Relaxed surfaces of ZrSe3 (P21/m)

Miller indices refer to the conventional cell with roughly a = 5.4 Å, b = 3.8 Å, c = 9.4 Å, beta = 97.5°. A slab's termination, or an adsorbate's site, needn't be the most stable one. Unless it was free, the lattice is the bulk crystal's, which may come from another functional.

A (001) slab with N added as an adsorbate (1 N, 12 Se and 4 Zr atoms), relaxed in RPBE with the first 8 atoms held:
17
Lattice="3.7624 5.4378 0 -3.7624 5.4378 0 0 0 21.2747" pbc="T T F"
Se -0.941 3.171 6.214
Se -0.941 6.234 6.212
Se 2.822 6.234 6.212
Se -0.941 8.609 6.214
Zr 0.941 1.983 7.874
Zr 0.941 7.421 7.874
Se -2.822 4.703 8.884
Se 0.941 4.703 8.884
Se -0.943 1.975 9.895
Se -0.938 7.443 9.889
Zr -0.881 4.703 10.935
Zr 2.857 4.706 11.023
Se -2.696 6.185 12.363
Se 1.011 8.749 12.46
Se 0.903 5.92 12.632
Se 0.917 3.526 12.661
N 0.074 10.237 13.17

A (001) slab with N added as an adsorbate (1 N, 12 Se and 4 Zr atoms, net moment 0.8 μB), relaxed in RPBE with the first 8 atoms held:
17
Lattice="3.7624 5.4378 0 -3.7624 5.4378 0 0 0 21.2747" pbc="T T F"
Se -0.941 3.171 6.214
Se -0.941 6.234 6.212
Se 2.822 6.234 6.212
Se -0.941 8.609 6.214
Zr 0.941 1.983 7.874
Zr 0.941 7.421 7.874
Se -2.822 4.703 8.884
Se 0.941 4.703 8.884
Se -0.957 1.88 9.895
Se -1.001 7.771 9.861
N -0.668 6.38 10.919
Zr -1.02 4.456 10.973
Zr 2.791 4.793 11.094
Se 0.774 8.72 12.617
Se 0.909 3.478 12.673
Se -2.688 5.639 12.839
Se 1.619 5.616 13.407

A (001) slab (6 Se and 2 Zr atoms), relaxed in r2SCAN+rVV10:
8
Lattice="3.7624 0 0 0 5.4378 0 0 0 21.2598" pbc="T T F"
Se 2.822 0.808 7.527
Se 2.822 3.156 7.522
Zr 0.941 1.983 9.156
Se 0.941 4.703 10.121
Se 2.822 1.984 11.138
Zr 2.822 4.704 12.104
Se 0.941 0.441 13.733
Se 0.941 3.531 13.737

A (001) slab with CO added as an adsorbate (1 C, 1 O, 12 Se and 4 Zr atoms), relaxed in r2SCAN+rVV10 with the first 8 atoms held:
18
Lattice="3.7624 5.4378 0 -3.7624 5.4378 0 0 0 21.2598" pbc="T T F"
Se -0.941 3.156 6.272
Se -0.941 6.246 6.277
Se 2.822 6.246 6.277
Se -0.941 8.594 6.272
Zr 0.941 1.983 7.906
Zr 0.941 7.421 7.906
Se -2.822 4.703 8.871
Se 0.941 4.703 8.871
Se -0.94 1.981 9.888
Se -0.94 7.419 9.889
Zr -0.94 4.704 10.853
Zr 2.822 4.701 10.855
Se 0.938 3.513 12.464
Se -2.822 5.859 12.506
Se 0.943 5.858 12.508
Se 0.944 8.95 12.463
C -0.937 8.829 15.476
O 2.826 4.506 15.643
